Relaxed structures from a DFT study of an adlayer of atomic N on Si/Ti-terminated C54-TiSi2(131) (axes a < b < c)

They can include metastable forms and reference structures, such as a clean host or a free molecule. Learned potentials proposed many of the starting structures, and made any amorphous part.

A slab (N14Si48Ti24), relaxed in rev-vdW-DF2 with the first 36 atoms held:
86
Lattice="11.2998 0 0 -0.3276 9.7828 0 0 0 22.5" pbc="T T F"
Ti 2.534 0.134 6.02
Si -0.004 1.211 6
Si 8.731 2.317 6.04
Ti 6.192 3.394 6.02
Si 3.653 4.472 6
Si 1.088 5.578 6.04
Ti 9.849 6.655 6.02
Si 7.311 7.733 6
Si 4.746 8.839 6.04
Si 6.667 0.95 6.576
Si 4.103 2.057 6.615
Ti 1.564 3.134 6.596
Si 10.325 4.211 6.576
Si 7.76 5.317 6.615
Ti 5.221 6.395 6.596
Si 2.682 7.472 6.576
Si 0.117 8.578 6.615
Ti 8.879 9.656 6.596
Si 4.083 0.167 8.302
Si 1.518 1.274 8.342
Ti 10.279 2.351 8.322
Si 7.74 3.428 8.302
Si 5.175 4.535 8.342
Ti 2.636 5.612 8.322
Si 0.098 6.689 8.302
Si 8.832 7.796 8.342
Ti 6.294 8.873 8.322
Si 8.189 1.013 8.918
Ti 5.651 2.09 8.898
Si 3.112 3.168 8.878
Si 0.547 4.274 8.918
Ti 9.308 5.351 8.898
Si 6.769 6.428 8.878
Si 4.204 7.535 8.918
Ti 1.666 8.612 8.898
Si 10.427 9.69 8.878
Si 0.434 2.488 10.537
Si 4.171 5.619 10.543
Si 5.56 0.181 10.606
Ti 3.078 1.329 10.575
Si 9.22 3.484 10.649
Si 1.616 6.735 10.625
Si 7.761 8.906 10.692
Ti 6.736 4.606 10.765
Ti 10.405 7.882 10.774
Si 0.932 0.129 10.964
Si 7.191 2.036 11.11
Si 4.62 3.298 11.234
Si 10.921 5.375 11.199
Si 8.283 6.553 11.196
Si 3.121 8.64 11.18
Ti 9.71 1.047 11.306
Ti 2.104 4.302 11.302
Ti 5.65 7.506 11.287
Si 4.495 1.366 12.745
Si 1.884 2.116 12.711
Si 0.796 8.282 12.844
Si 8.331 4.692 12.868
Si 9.162 8.898 12.913
Ti 10.749 3.439 13.087
Ti 3.08 6.891 13.064
Ti 6.952 0.2 13.165
N 5.143 6.982 13.239
Ti 6.407 3.032 13.408
N 2.788 4.901 13.507
Si 6.062 5.552 13.54
Si -0.017 0.929 13.607
Ti 10.226 6.424 13.62
Si 8.877 1.883 13.703
Si 1.125 5.144 13.659
N 0.957 6.825 13.73
N 4.615 9.773 13.715
Si 3.878 3.656 13.868
N 3.178 2.077 14.055
N 0.753 9.496 14.134
N 7.625 5.926 14.258
N 7.331 1.66 14.36
Ti 2.692 9.546 14.396
N 5.311 4.296 14.504
N 10.97 4.747 14.456
N 9.395 8.05 14.467
Si 4.975 8.241 14.473
N 10.323 1.951 14.591
Si 7.789 7.568 14.657
N 3.355 7.9 14.934
N 6.527 8.554 15.053

A slab (N16Si48Ti24), relaxed in rev-vdW-DF2 with the first 36 atoms held:
88
Lattice="11.2998 0 0 -0.3276 9.7828 0 0 0 22.5" pbc="T T F"
Ti 2.534 0.134 6.02
Si -0.004 1.211 6
Si 8.731 2.317 6.04
Ti 6.192 3.394 6.02
Si 3.653 4.472 6
Si 1.088 5.578 6.04
Ti 9.849 6.655 6.02
Si 7.311 7.733 6
Si 4.746 8.839 6.04
Si 6.667 0.95 6.576
Si 4.103 2.057 6.615
Ti 1.564 3.134 6.596
Si 10.325 4.211 6.576
Si 7.76 5.317 6.615
Ti 5.221 6.395 6.596
Si 2.682 7.472 6.576
Si 0.117 8.578 6.615
Ti 8.879 9.656 6.596
Si 4.083 0.167 8.302
Si 1.518 1.274 8.342
Ti 10.279 2.351 8.322
Si 7.74 3.428 8.302
Si 5.175 4.535 8.342
Ti 2.636 5.612 8.322
Si 0.098 6.689 8.302
Si 8.832 7.796 8.342
Ti 6.294 8.873 8.322
Si 8.189 1.013 8.918
Ti 5.651 2.09 8.898
Si 3.112 3.168 8.878
Si 0.547 4.274 8.918
Ti 9.308 5.351 8.898
Si 6.769 6.428 8.878
Si 4.204 7.535 8.918
Ti 1.666 8.612 8.898
Si 10.427 9.69 8.878
Si 4.186 5.61 10.54
Ti 3.078 1.331 10.582
Si 0.475 2.471 10.568
Si 9.244 3.487 10.61
Si 1.613 6.727 10.616
Si 5.561 0.195 10.651
Si 7.752 8.962 10.734
Ti 6.759 4.617 10.763
Ti 10.384 7.902 10.764
Si 0.965 0.091 11.045
Si 8.26 6.603 11.036
Ti 9.74 1.066 11.145
Si 7.232 2.019 11.127
Si 3.143 8.625 11.112
Si 10.888 5.387 11.196
Si 4.649 3.264 11.271
Ti 2.131 4.295 11.317
Ti 5.656 7.506 11.269
Si 4.463 1.277 12.803
Si 1.835 2.13 12.788
Si 8.37 4.887 12.812
Si 9.147 8.833 12.92
Si 1.056 8.549 13.012
Ti 10.695 3.48 13.125
Ti 3.116 6.992 13.108
N 9.885 0.788 13.208
N 5.162 7.019 13.238
Ti 6.929 0.098 13.28
Si 6.063 5.539 13.387
Ti 6.662 2.943 13.466
N 8.673 3.377 13.609
N 2.837 4.987 13.566
Si 1.176 5.207 13.579
Ti 10.353 6.534 13.649
N 0.983 6.922 13.61
Si 3.911 3.682 13.764
N 4.578 9.714 13.843
N 3.231 2.099 14.046
N 7.623 5.947 14.131
Si 0.074 1.098 14.219
Si 9.01 1.89 14.444
N 5.389 4.251 14.358
N 11.059 4.814 14.427
N 0.827 9.58 14.431
N 7.37 1.438 14.52
N 9.442 8.005 14.529
Si 7.812 7.565 14.601
Si 5.005 8.16 14.587
Ti 2.782 9.495 14.75
N 3.424 7.806 15.129
N 6.547 8.464 15.162
N 10.489 2.087 15.274

A slab (N16Si48Ti24), relaxed in rev-vdW-DF2 with the first 36 atoms held:
88
Lattice="11.2998 0 0 -0.3276 9.7828 0 0 0 22.5" pbc="T T F"
Ti 2.534 0.134 6.02
Si -0.004 1.211 6
Si 8.731 2.317 6.04
Ti 6.192 3.394 6.02
Si 3.653 4.472 6
Si 1.088 5.578 6.04
Ti 9.849 6.655 6.02
Si 7.311 7.733 6
Si 4.746 8.839 6.04
Si 6.667 0.95 6.576
Si 4.103 2.057 6.615
Ti 1.564 3.134 6.596
Si 10.325 4.211 6.576
Si 7.76 5.317 6.615
Ti 5.221 6.395 6.596
Si 2.682 7.472 6.576
Si 0.117 8.578 6.615
Ti 8.879 9.656 6.596
Si 4.083 0.167 8.302
Si 1.518 1.274 8.342
Ti 10.279 2.351 8.322
Si 7.74 3.428 8.302
Si 5.175 4.535 8.342
Ti 2.636 5.612 8.322
Si 0.098 6.689 8.302
Si 8.832 7.796 8.342
Ti 6.294 8.873 8.322
Si 8.189 1.013 8.918
Ti 5.651 2.09 8.898
Si 3.112 3.168 8.878
Si 0.547 4.274 8.918
Ti 9.308 5.351 8.898
Si 6.769 6.428 8.878
Si 4.204 7.535 8.918
Ti 1.666 8.612 8.898
Si 10.427 9.69 8.878
Si 9.203 3.469 10.539
Si 5.558 0.167 10.601
Si 4.148 5.619 10.564
Si 1.566 6.741 10.631
Ti 3.095 1.383 10.673
Si 0.435 2.494 10.66
Ti 10.384 7.924 10.745
Ti 6.747 4.604 10.776
Si 7.76 8.927 10.826
Si 0.949 0.114 10.935
Si 7.238 2.007 11.125
Si 4.688 3.262 11.136
Si 8.288 6.563 11.106
Ti 9.733 1.071 11.162
Ti 2.082 4.324 11.183
Si 10.836 5.384 11.186
Si 3.129 8.633 11.216
Ti 5.64 7.488 11.294
Si 4.672 1.381 12.823
Si 0.803 8.365 12.791
Si 2.13 2.341 12.897
Si 9.184 8.798 12.924
Si 8.476 5.049 12.99
Ti 2.911 6.67 12.973
N 1.923 4.213 13.142
N 9.947 0.716 13.228
N 4.985 6.777 13.18
Ti 6.983 0.145 13.355
Si 5.931 5.346 13.358
Ti 6.805 2.929 13.479
N 8.878 3.466 13.503
Ti 11.081 3.841 13.488
Ti 10.536 6.612 13.575
N 4.705 9.604 13.612
Si 0.254 1.18 13.921
N 3.456 1.94 14.133
Ti 2.742 9.403 14.138
N 7.4 5.787 14.242
N 0.788 9.516 14.169
Si 9.197 1.98 14.296
N 5.314 4.012 14.302
Si 4.909 8.037 14.392
N 9.285 7.861 14.451
N 7.579 1.497 14.563
N 0.115 5.325 14.679
Si 7.702 7.374 14.681
Si 1.824 5.079 14.757
N 3.263 7.776 14.837
N 10.774 2.34 14.924
Si 3.872 3.444 14.913
N 6.448 8.388 15.02
N 2.793 4.264 15.838

A slab (N16Si48Ti24), relaxed in rev-vdW-DF2 with the first 36 atoms held:
88
Lattice="11.2998 0 0 -0.3276 9.7828 0 0 0 22.5" pbc="T T F"
Ti 2.534 0.134 6.02
Si -0.004 1.211 6
Si 8.731 2.317 6.04
Ti 6.192 3.394 6.02
Si 3.653 4.472 6
Si 1.088 5.578 6.04
Ti 9.849 6.655 6.02
Si 7.311 7.733 6
Si 4.746 8.839 6.04
Si 6.667 0.95 6.576
Si 4.103 2.057 6.615
Ti 1.564 3.134 6.596
Si 10.325 4.211 6.576
Si 7.76 5.317 6.615
Ti 5.221 6.395 6.596
Si 2.682 7.472 6.576
Si 0.117 8.578 6.615
Ti 8.879 9.656 6.596
Si 4.083 0.167 8.302
Si 1.518 1.274 8.342
Ti 10.279 2.351 8.322
Si 7.74 3.428 8.302
Si 5.175 4.535 8.342
Ti 2.636 5.612 8.322
Si 0.098 6.689 8.302
Si 8.832 7.796 8.342
Ti 6.294 8.873 8.322
Si 8.189 1.013 8.918
Ti 5.651 2.09 8.898
Si 3.112 3.168 8.878
Si 0.547 4.274 8.918
Ti 9.308 5.351 8.898
Si 6.769 6.428 8.878
Si 4.204 7.535 8.918
Ti 1.666 8.612 8.898
Si 10.427 9.69 8.878
Si 4.186 5.61 10.54
Ti 3.078 1.331 10.582
Si 0.476 2.47 10.568
Si 9.245 3.487 10.61
Si 1.613 6.727 10.616
Si 5.561 0.195 10.65
Si 7.751 8.963 10.735
Ti 6.759 4.617 10.761
Ti 10.382 7.903 10.763
Si 0.966 0.09 11.046
Si 8.259 6.604 11.036
Ti 9.74 1.066 11.145
Si 7.233 2.02 11.127
Si 3.143 8.625 11.112
Si 10.887 5.388 11.196
Si 4.649 3.264 11.272
Ti 2.132 4.295 11.318
Ti 5.656 7.506 11.269
Si 4.463 1.278 12.802
Si 1.837 2.131 12.789
Si 8.37 4.887 12.811
Si 9.15 8.836 12.921
Si 1.06 8.552 13.015
Ti 10.697 3.48 13.123
Ti 3.117 6.994 13.109
N 9.889 0.793 13.209
N 5.163 7.02 13.239
Ti 6.93 0.098 13.281
Si 6.063 5.54 13.389
Ti 6.663 2.945 13.466
N 8.675 3.379 13.61
N 2.838 4.99 13.568
Si 1.177 5.206 13.579
N 0.984 6.923 13.609
Ti 10.355 6.535 13.651
Si 3.912 3.684 13.765
N 4.579 9.716 13.842
N 3.232 2.1 14.047
N 7.625 5.949 14.129
Si 0.075 1.1 14.224
Si 9.011 1.893 14.446
N 5.39 4.252 14.359
N 11.059 4.814 14.425
N 0.829 9.582 14.434
N 7.371 1.439 14.519
N 9.444 8.006 14.529
Si 7.814 7.568 14.599
Si 5.006 8.162 14.587
Ti 2.784 9.497 14.752
N 3.425 7.809 15.131
N 6.549 8.466 15.161
N 10.488 2.086 15.279

A slab (N16Si48Ti24), relaxed in rev-vdW-DF2 with the first 36 atoms held:
88
Lattice="11.2998 0 0 -0.3276 9.7828 0 0 0 22.5" pbc="T T F"
Ti 2.534 0.134 6.02
Si -0.004 1.211 6
Si 8.731 2.317 6.04
Ti 6.192 3.394 6.02
Si 3.653 4.472 6
Si 1.088 5.578 6.04
Ti 9.849 6.655 6.02
Si 7.311 7.733 6
Si 4.746 8.839 6.04
Si 6.667 0.95 6.576
Si 4.103 2.057 6.615
Ti 1.564 3.134 6.596
Si 10.325 4.211 6.576
Si 7.76 5.317 6.615
Ti 5.221 6.395 6.596
Si 2.682 7.472 6.576
Si 0.117 8.578 6.615
Ti 8.879 9.656 6.596
Si 4.083 0.167 8.302
Si 1.518 1.274 8.342
Ti 10.279 2.351 8.322
Si 7.74 3.428 8.302
Si 5.175 4.535 8.342
Ti 2.636 5.612 8.322
Si 0.098 6.689 8.302
Si 8.832 7.796 8.342
Ti 6.294 8.873 8.322
Si 8.189 1.013 8.918
Ti 5.651 2.09 8.898
Si 3.112 3.168 8.878
Si 0.547 4.274 8.918
Ti 9.308 5.351 8.898
Si 6.769 6.428 8.878
Si 4.204 7.535 8.918
Ti 1.666 8.612 8.898
Si 10.427 9.69 8.878
Si 5.56 0.186 10.627
Si 0.434 2.435 10.569
Si 9.229 3.483 10.604
Si 4.133 5.625 10.628
Ti 3.073 1.382 10.664
Si 1.617 6.786 10.657
Ti 6.73 4.623 10.773
Ti 10.401 7.915 10.797
Si 7.764 8.943 10.783
Si 0.968 0.086 10.965
Si 4.677 3.261 11.139
Si 10.844 5.399 11.086
Si 8.293 6.571 11.094
Ti 9.743 1.047 11.194
Si 7.239 2.028 11.194
Ti 2.046 4.295 11.151
Si 3.137 8.682 11.248
Ti 5.653 7.499 11.289
Si 4.612 1.454 12.864
Si 2.012 2.251 12.867
Si 8.389 4.985 12.937
Si 0.816 8.294 12.919
Ti 10.781 3.661 13.047
N 1.629 3.995 13.013
Si 9.128 8.719 12.963
Ti 3 6.887 13.095
N 5.071 6.967 13.214
N 9.833 0.649 13.296
Si 5.899 5.458 13.32
Ti 7.053 0.174 13.375
N 8.758 3.398 13.498
Ti 10.455 6.5 13.465
Ti 6.716 2.968 13.551
N 4.734 9.762 13.725
N 1.089 6.709 13.76
Si 0.182 1.129 13.927
N 3.348 2.074 14.136
N 5.202 4.151 14.234
N 7.387 5.79 14.219
N 0.789 9.504 14.207
Ti 2.767 9.515 14.301
Si 9.138 1.963 14.368
Si 1.245 5.068 14.386
N 9.354 7.762 14.492
Si 4.986 8.187 14.474
N 7.5 1.532 14.639
Si 3.655 3.716 14.688
Si 7.732 7.376 14.668
N 10.743 2.359 14.879
N 3.374 7.921 14.967
N 6.539 8.444 15.084
N 2.605 4.798 15.359

A slab (N17Si48Ti24), relaxed in rev-vdW-DF2 with the first 36 atoms held:
89
Lattice="11.2998 0 0 -0.3276 9.7828 0 0 0 22.5" pbc="T T F"
Ti 2.534 0.134 6.02
Si -0.004 1.211 6
Si 8.731 2.317 6.04
Ti 6.192 3.394 6.02
Si 3.653 4.472 6
Si 1.088 5.578 6.04
Ti 9.849 6.655 6.02
Si 7.311 7.733 6
Si 4.746 8.839 6.04
Si 6.667 0.95 6.576
Si 4.103 2.057 6.615
Ti 1.564 3.134 6.596
Si 10.325 4.211 6.576
Si 7.76 5.317 6.615
Ti 5.221 6.395 6.596
Si 2.682 7.472 6.576
Si 0.117 8.578 6.615
Ti 8.879 9.656 6.596
Si 4.083 0.167 8.302
Si 1.518 1.274 8.342
Ti 10.279 2.351 8.322
Si 7.74 3.428 8.302
Si 5.175 4.535 8.342
Ti 2.636 5.612 8.322
Si 0.098 6.689 8.302
Si 8.832 7.796 8.342
Ti 6.294 8.873 8.322
Si 8.189 1.013 8.918
Ti 5.651 2.09 8.898
Si 3.112 3.168 8.878
Si 0.547 4.274 8.918
Ti 9.308 5.351 8.898
Si 6.769 6.428 8.878
Si 4.204 7.535 8.918
Ti 1.666 8.612 8.898
Si 10.427 9.69 8.878
Si 9.212 3.459 10.545
Si 5.547 0.192 10.633
Si 0.441 2.431 10.566
Si 4.126 5.627 10.636
Si 1.604 6.764 10.632
Ti 3.055 1.4 10.682
Si 7.764 8.933 10.746
Ti 6.749 4.615 10.783
Ti 10.408 7.905 10.77
Si 0.961 0.087 10.964
Si 4.681 3.263 11.144
Si 8.296 6.576 11.094
Ti 9.735 1.049 11.173
Si 7.229 2.012 11.151
Ti 2.045 4.294 11.207
Si 10.828 5.374 11.151
Si 3.122 8.691 11.214
Ti 5.661 7.499 11.287
Si 4.582 1.444 12.86
Si 1.976 2.276 12.94
Si 8.404 4.942 12.924
Si 0.829 8.29 12.885
Si 9.133 8.709 12.898
Ti 3.068 6.943 13.026
N 1.581 4.019 13.098
N 9.825 0.638 13.219
N 5.11 6.961 13.226
Ti 6.984 0.152 13.288
Si 5.962 5.464 13.334
Ti 6.719 2.94 13.495
N 8.763 3.353 13.52
Ti 10.794 3.68 13.511
Ti 10.453 6.501 13.597
N 1.175 6.715 13.65
N 4.699 9.736 13.711
Si 0.142 1.062 13.965
N 3.362 2.101 14.159
N 5.286 4.136 14.231
N 7.457 5.807 14.22
N 0.781 9.462 14.205
Ti 2.763 9.505 14.335
Si 9.072 1.859 14.352
Si 1.406 5.188 14.48
N 9.332 7.868 14.467
Si 4.989 8.177 14.502
N 7.436 1.472 14.582
Si 3.743 3.728 14.703
Si 7.741 7.397 14.689
N 11.021 5.006 14.773
N 10.63 2.159 15.011
N 3.38 7.917 14.991
N 6.533 8.438 15.11
N 2.774 4.872 15.375

A slab (N17Si48Ti24), relaxed in rev-vdW-DF2 with the first 36 atoms held:
89
Lattice="11.2998 0 0 -0.3276 9.7828 0 0 0 22.5" pbc="T T F"
Ti 2.534 0.134 6.02
Si -0.004 1.211 6
Si 8.731 2.317 6.04
Ti 6.192 3.394 6.02
Si 3.653 4.472 6
Si 1.088 5.578 6.04
Ti 9.849 6.655 6.02
Si 7.311 7.733 6
Si 4.746 8.839 6.04
Si 6.667 0.95 6.576
Si 4.103 2.057 6.615
Ti 1.564 3.134 6.596
Si 10.325 4.211 6.576
Si 7.76 5.317 6.615
Ti 5.221 6.395 6.596
Si 2.682 7.472 6.576
Si 0.117 8.578 6.615
Ti 8.879 9.656 6.596
Si 4.083 0.167 8.302
Si 1.518 1.274 8.342
Ti 10.279 2.351 8.322
Si 7.74 3.428 8.302
Si 5.175 4.535 8.342
Ti 2.636 5.612 8.322
Si 0.098 6.689 8.302
Si 8.832 7.796 8.342
Ti 6.294 8.873 8.322
Si 8.189 1.013 8.918
Ti 5.651 2.09 8.898
Si 3.112 3.168 8.878
Si 0.547 4.274 8.918
Ti 9.308 5.351 8.898
Si 6.769 6.428 8.878
Si 4.204 7.535 8.918
Ti 1.666 8.612 8.898
Si 10.427 9.69 8.878
Si 5.548 0.202 10.649
Si 0.437 2.452 10.6
Si 9.198 3.455 10.555
Si 4.125 5.623 10.607
Si 1.596 6.758 10.636
Ti 3.061 1.394 10.66
Ti 6.735 4.612 10.75
Ti 10.419 7.895 10.763
Si 7.759 8.918 10.784
Si 0.963 0.095 10.979
Si 4.661 3.256 11.108
Si 8.309 6.556 11.102
Ti 9.727 1.045 11.178
Si 7.211 2.024 11.181
Ti 2.072 4.295 11.22
Si 10.865 5.345 11.162
Si 3.128 8.68 11.181
Ti 5.651 7.496 11.277
Si 4.541 1.415 12.886
Si 1.935 2.205 12.886
Si 8.352 4.913 12.907
Si 0.829 8.305 12.916
Si 9.147 8.696 12.867
Ti 3.032 6.926 12.994
N 9.794 0.615 13.246
N 1.894 4.033 13.2
Si 5.846 5.442 13.21
N 5.052 6.974 13.2
Ti 6.922 0.177 13.321
Ti 10.781 3.649 13.407
Ti 6.66 2.965 13.544
N 8.757 3.341 13.522
Ti 10.446 6.468 13.52
N 1.153 6.741 13.709
N 4.651 9.704 13.721
Si 0.1 1.054 14.004
N 5.036 4.1 13.966
N 3.285 1.997 14.138
N 7.318 5.694 14.201
N 0.758 9.47 14.243
Si 9.045 1.862 14.376
N 9.23 7.77 14.378
Ti 2.733 9.5 14.442
Si 3.438 3.763 14.462
Si 4.951 8.148 14.499
N 7.4 1.488 14.614
Si 1.385 5.231 14.576
N 10.996 4.961 14.68
Si 7.662 7.28 14.673
N 10.602 2.155 15.036
N 3.364 7.902 15.045
N 6.518 8.403 15.061
N 2.718 4.856 15.513

A slab (N18Si48Ti24), relaxed in rev-vdW-DF2 with the first 36 atoms held:
90
Lattice="11.2998 0 0 -0.3276 9.7828 0 0 0 22.5" pbc="T T F"
Ti 2.534 0.134 6.02
Si -0.004 1.211 6
Si 8.731 2.317 6.04
Ti 6.192 3.394 6.02
Si 3.653 4.472 6
Si 1.088 5.578 6.04
Ti 9.849 6.655 6.02
Si 7.311 7.733 6
Si 4.746 8.839 6.04
Si 6.667 0.95 6.576
Si 4.103 2.057 6.615
Ti 1.564 3.134 6.596
Si 10.325 4.211 6.576
Si 7.76 5.317 6.615
Ti 5.221 6.395 6.596
Si 2.682 7.472 6.576
Si 0.117 8.578 6.615
Ti 8.879 9.656 6.596
Si 4.083 0.167 8.302
Si 1.518 1.274 8.342
Ti 10.279 2.351 8.322
Si 7.74 3.428 8.302
Si 5.175 4.535 8.342
Ti 2.636 5.612 8.322
Si 0.098 6.689 8.302
Si 8.832 7.796 8.342
Ti 6.294 8.873 8.322
Si 8.189 1.013 8.918
Ti 5.651 2.09 8.898
Si 3.112 3.168 8.878
Si 0.547 4.274 8.918
Ti 9.308 5.351 8.898
Si 6.769 6.428 8.878
Si 4.204 7.535 8.918
Ti 1.666 8.612 8.898
Si 10.427 9.69 8.878
Si 0.563 2.354 10.495
Si 9.3 3.525 10.549
Si 5.558 0.209 10.629
Si 4.164 5.639 10.596
Si 1.588 6.745 10.622
Si 7.795 8.961 10.694
Ti 3.063 1.397 10.894
Ti 6.738 4.68 10.922
Ti 10.359 7.888 10.919
Si 7.116 2.079 10.992
Ti 9.73 1.112 11.148
Si 3.158 8.653 11.15
Si 0.663 9.776 11.102
Si 4.62 3.323 11.165
Ti 2.047 4.323 11.183
Si 10.81 5.358 11.181
Si 8.259 6.608 11.209
Ti 5.684 7.562 11.26
Ti 11.014 3.181 12.737
Si 8.135 3.546 12.704
Ti 3.347 6.772 12.772
Ti 7.526 0.604 13.036
Si 9.603 9.153 13.073
N 9.941 1.287 13.236
Si 2.313 2.623 13.192
N 1.483 4.205 13.219
N 5.179 7.417 13.297
Si 6.219 5.882 13.424
Si 4.066 0.964 13.516
Ti 5.779 2.908 13.461
Ti 1.72 9.315 13.475
Ti 9.383 5.761 13.594
N 1.683 7.165 13.647
Si -0.034 7.436 13.608
N 5.726 0.585 13.67
N 1.256 1.508 13.932
N 9.504 3.864 13.859
N 7.588 2.389 14.07
N 8.189 9.036 14.073
N 3.783 2.631 14.279
N 5.378 4.677 14.35
N -0.29 9.022 14.316
Si 1.378 5.529 14.425
N 7.652 6.337 14.367
Si 4.97 8.787 14.517
N 3.306 9.349 14.544
N 10.994 6.025 14.624
Si 11.171 0.936 14.697
Si 9.21 2.309 14.657
Si 3.876 4.248 14.931
Si 7.323 7.894 14.947
N 2.688 5.239 15.442
N 10.22 1.718 15.835
N 5.98 8.355 15.765

A slab (N18Si48Ti24), relaxed in rev-vdW-DF2 with the first 36 atoms held:
90
Lattice="11.2998 0 0 -0.3276 9.7828 0 0 0 22.5" pbc="T T F"
Ti 2.534 0.134 6.02
Si -0.004 1.211 6
Si 8.731 2.317 6.04
Ti 6.192 3.394 6.02
Si 3.653 4.472 6
Si 1.088 5.578 6.04
Ti 9.849 6.655 6.02
Si 7.311 7.733 6
Si 4.746 8.839 6.04
Si 6.667 0.95 6.576
Si 4.103 2.057 6.615
Ti 1.564 3.134 6.596
Si 10.325 4.211 6.576
Si 7.76 5.317 6.615
Ti 5.221 6.395 6.596
Si 2.682 7.472 6.576
Si 0.117 8.578 6.615
Ti 8.879 9.656 6.596
Si 4.083 0.167 8.302
Si 1.518 1.274 8.342
Ti 10.279 2.351 8.322
Si 7.74 3.428 8.302
Si 5.175 4.535 8.342
Ti 2.636 5.612 8.322
Si 0.098 6.689 8.302
Si 8.832 7.796 8.342
Ti 6.294 8.873 8.322
Si 8.189 1.013 8.918
Ti 5.651 2.09 8.898
Si 3.112 3.168 8.878
Si 0.547 4.274 8.918
Ti 9.308 5.351 8.898
Si 6.769 6.428 8.878
Si 4.204 7.535 8.918
Ti 1.666 8.612 8.898
Si 10.427 9.69 8.878
Si 0.544 2.357 10.509
Si 5.614 0.213 10.585
Si 9.283 3.508 10.586
Si 1.538 6.693 10.613
Si 4.142 5.667 10.734
Ti 10.357 7.898 10.728
Si 7.813 8.961 10.682
Ti 3.082 1.386 10.841
Ti 6.755 4.683 10.922
Si 7.131 2.093 11.026
Si 3.121 8.546 10.999
Si 0.965 0.01 11.068
Ti 9.759 1.072 11.231
Si 4.616 3.341 11.216
Ti 2.041 4.272 11.218
Si 10.789 5.376 11.179
Si 8.284 6.617 11.181
Ti 5.699 7.569 11.303
Ti 10.955 3.268 12.744
Si 4.304 0.382 12.763
Si 8.049 3.624 12.783
Ti 7.633 0.629 13.069
Ti 3.34 7.05 13.078
Si 9.615 8.763 13.118
N 1.441 4.069 13.223
N 10.02 1.439 13.268
Si 2.445 2.521 13.331
N 5.398 7.38 13.323
Si 6.39 5.862 13.442
Ti 1.585 9.312 13.411
N 1.375 7.244 13.466
Ti 5.679 2.73 13.572
Ti 9.438 5.889 13.573
N 5.747 0.56 13.744
N 9.447 3.967 13.854
N 3.428 8.918 14.023
N 1.398 1.384 14.059
N 7.598 2.388 14.093
N 8.229 9.061 14.142
Si 1.369 5.527 14.195
Si -0.108 7.428 14.301
N 3.777 2.86 14.388
N 5.658 4.639 14.409
N 7.778 6.379 14.431
Si 5.101 8.751 14.518
N 10.987 9.099 14.468
Si 11.159 1.031 14.684
Si 9.235 2.418 14.677
Si 4.051 4.476 14.738
N 2.982 5.741 14.748
N -0.19 5.844 14.924
Si 7.378 7.91 15.03
N 10.273 1.861 15.85
N 6.022 8.354 15.846

A slab (N18Si48Ti24), relaxed in rev-vdW-DF2 with the first 36 atoms held:
90
Lattice="11.2998 0 0 -0.3276 9.7828 0 0 0 22.5" pbc="T T F"
Ti 2.534 0.134 6.02
Si -0.004 1.211 6
Si 8.731 2.317 6.04
Ti 6.192 3.394 6.02
Si 3.653 4.472 6
Si 1.088 5.578 6.04
Ti 9.849 6.655 6.02
Si 7.311 7.733 6
Si 4.746 8.839 6.04
Si 6.667 0.95 6.576
Si 4.103 2.057 6.615
Ti 1.564 3.134 6.596
Si 10.325 4.211 6.576
Si 7.76 5.317 6.615
Ti 5.221 6.395 6.596
Si 2.682 7.472 6.576
Si 0.117 8.578 6.615
Ti 8.879 9.656 6.596
Si 4.083 0.167 8.302
Si 1.518 1.274 8.342
Ti 10.279 2.351 8.322
Si 7.74 3.428 8.302
Si 5.175 4.535 8.342
Ti 2.636 5.612 8.322
Si 0.098 6.689 8.302
Si 8.832 7.796 8.342
Ti 6.294 8.873 8.322
Si 8.189 1.013 8.918
Ti 5.651 2.09 8.898
Si 3.112 3.168 8.878
Si 0.547 4.274 8.918
Ti 9.308 5.351 8.898
Si 6.769 6.428 8.878
Si 4.204 7.535 8.918
Ti 1.666 8.612 8.898
Si 10.427 9.69 8.878
Si 0.57 2.384 10.505
Si 4.193 5.624 10.52
Si 5.546 0.193 10.611
Si 9.283 3.544 10.567
Si 1.575 6.746 10.614
Si 7.794 8.973 10.722
Ti 3.056 1.36 10.848
Ti 6.73 4.688 10.924
Ti 10.368 7.892 10.942
Si 7.148 2.08 10.989
Si 0.974 0.023 11.112
Ti 9.726 1.145 11.139
Si 4.639 3.272 11.172
Ti 2.086 4.346 11.161
Si 10.853 5.348 11.234
Si 8.266 6.605 11.206
Si 3.151 8.6 11.152
Ti 5.675 7.555 11.253
Si 8.102 3.59 12.744
Ti 10.968 3.13 12.778
Ti 3.3 6.539 12.757
Ti 7.508 0.634 13.081
Si 2.341 2.703 13.075
Si 9.624 9.21 13.075
N 9.869 1.322 13.23
N 5.107 7.437 13.234
N 2.27 4.637 13.291
Si 6.143 5.909 13.41
Ti 1.807 9.255 13.418
Ti 5.711 3.034 13.52
Si 0.022 7.49 13.5
N 5.688 0.6 13.59
Si 4.037 1.033 13.575
Ti 9.393 5.784 13.611
N 1.771 7.264 13.748
N 1.007 2.066 13.932
N 9.483 3.892 13.912
N 7.529 2.441 14.109
N 8.211 9.034 14.065
N 5.097 4.8 14.222
N -0.19 9.154 14.227
N 3.752 2.636 14.273
N 7.6 6.329 14.34
Si 4.924 8.796 14.459
Si 1.46 5.709 14.636
N 11.041 6.095 14.568
N 3.289 9.43 14.588
Si 11.165 1.048 14.679
Si 9.142 2.34 14.72
Si 3.527 4.349 14.736
Si 7.304 7.901 14.911
N 5.953 8.38 15.694
N 2.541 5.181 15.809
N 10.13 1.654 15.856
